Relaxed surfaces of H2S5Cd5Br2 (P21/m)

Miller indices refer to the conventional cell with roughly a = 4.1 Å, b = 4.1 Å, c = 39.4 Å, beta = 89.6°. A slab's termination, or an adsorbate's site, needn't be the most stable one. Unless it was free, the lattice is the bulk crystal's, which may come from another functional.

A (001) slab (4 Br, 10 Cd, 4 H and 10 S atoms), relaxed in r2SCAN+rVV10:
28
Lattice="4.1059 0 0 0 4.1219 0 0 0 51.5399" pbc="T T F"
Br 3.079 1.081 6.782
Cd 3.079 3.127 8.4
S 1.026 3.358 9.878
H 1.026 2.108 10.379
Br 3.079 1.364 12.493
Cd 3.079 3.423 14.103
S 1.026 3.428 15.575
Cd 1.026 1.367 17.047
S 3.079 1.364 18.527
Cd 3.079 3.423 19.998
S 1.026 3.434 21.479
Cd 1.026 1.382 22.949
S 3.079 1.206 24.442
H 3.079 2.484 24.874
H 1.026 1.651 26.666
S 1.026 2.928 27.097
Cd 3.079 2.752 28.591
S 3.079 0.7 30.061
Cd 1.026 0.711 31.542
S 1.026 2.771 33.013
Cd 3.079 2.767 34.493
S 3.079 0.706 35.964
Cd 1.026 0.712 37.437
Br 1.026 2.771 39.046
H 3.079 2.027 41.161
S 3.079 0.777 41.662
Cd 1.026 1.007 43.139
Br 1.026 3.053 44.758

A (001) slab (4 Br, 10 Cd, 4 H and 10 S atoms), relaxed in r2SCAN+rVV10:
28
Lattice="4.1059 0 0 0 4.1219 0 0 0 52.24" pbc="T T F"
H 1.026 1.778 6.726
S 1.026 3.024 7.238
Cd 3.079 2.788 8.731
S 3.079 0.741 10.202
Cd 1.026 0.76 11.684
S 1.026 2.819 13.154
Cd 3.079 2.815 14.634
S 3.079 0.754 16.105
Cd 1.026 0.76 17.576
Br 1.026 2.819 19.186
H 3.079 2.071 21.272
S 3.079 0.822 21.778
Cd 1.026 1.057 23.253
Br 1.026 3.103 24.864
Br 3.079 1.025 27.376
Cd 3.079 3.072 28.987
S 1.026 3.306 30.462
H 1.026 2.057 30.968
Br 3.079 1.309 33.054
Cd 3.079 3.368 34.664
S 1.026 3.374 36.135
Cd 1.026 1.313 37.606
S 3.079 1.309 39.086
Cd 3.079 3.368 40.556
S 1.026 3.387 42.038
Cd 1.026 1.34 43.509
S 3.079 1.104 45.002
H 3.079 2.35 45.514

A (001) slab (8 Br, 20 Cd, 8 H and 20 S atoms), relaxed in r2SCAN+rVV10 with the first 30 atoms held:
56
Lattice="4.1059 0 0 0 4.1219 0 0 0 91.1635" pbc="T T F"
H 3.079 2.445 24.888
H 1.026 1.69 26.652
S 1.026 2.982 27.021
Cd 3.079 2.876 28.496
S 3.079 0.818 29.944
Cd 1.026 0.821 31.4
S 1.026 2.882 32.845
Cd 3.079 2.88 34.299
S 3.079 0.82 35.747
Cd 1.026 0.827 37.198
Br 1.026 2.886 38.785
H 3.079 2.108 40.808
S 3.079 0.856 41.296
Cd 1.026 1.056 42.757
Br 1.026 3.105 44.35
Br 3.079 1.035 46.814
Cd 3.079 3.085 48.407
S 1.026 3.284 49.868
H 1.026 2.032 50.355
Br 3.079 1.254 52.379
Cd 3.079 3.313 53.966
S 1.026 3.321 55.417
Cd 1.026 1.26 56.864
S 3.079 1.259 58.318
Cd 3.079 3.319 59.763
S 1.026 3.323 61.22
Cd 1.026 1.265 62.667
S 3.079 1.158 64.143
H 3.079 2.451 64.512
H 1.026 1.696 66.275
Br 3.079 0.992 6.817
Cd 3.079 3.037 8.437
S 1.026 3.277 9.912
H 1.026 2.032 10.425
Br 3.079 1.299 12.521
Cd 3.079 3.358 14.13
S 1.026 3.368 15.601
Cd 1.026 1.307 17.072
S 3.079 1.309 18.551
Cd 3.079 3.369 20.021
S 1.026 3.384 21.5
Cd 1.026 1.332 22.969
S 3.079 1.166 24.461
S 1.026 2.975 66.702
Cd 3.079 2.808 68.194
S 3.079 0.756 69.663
Cd 1.026 0.772 71.143
S 1.026 2.832 72.613
Cd 3.079 2.834 74.092
S 3.079 0.773 75.562
Cd 1.026 0.782 77.033
Br 1.026 2.841 78.642
H 3.079 2.108 80.738
S 3.079 0.863 81.252
Cd 1.026 1.104 82.727
Br 1.026 3.149 84.346
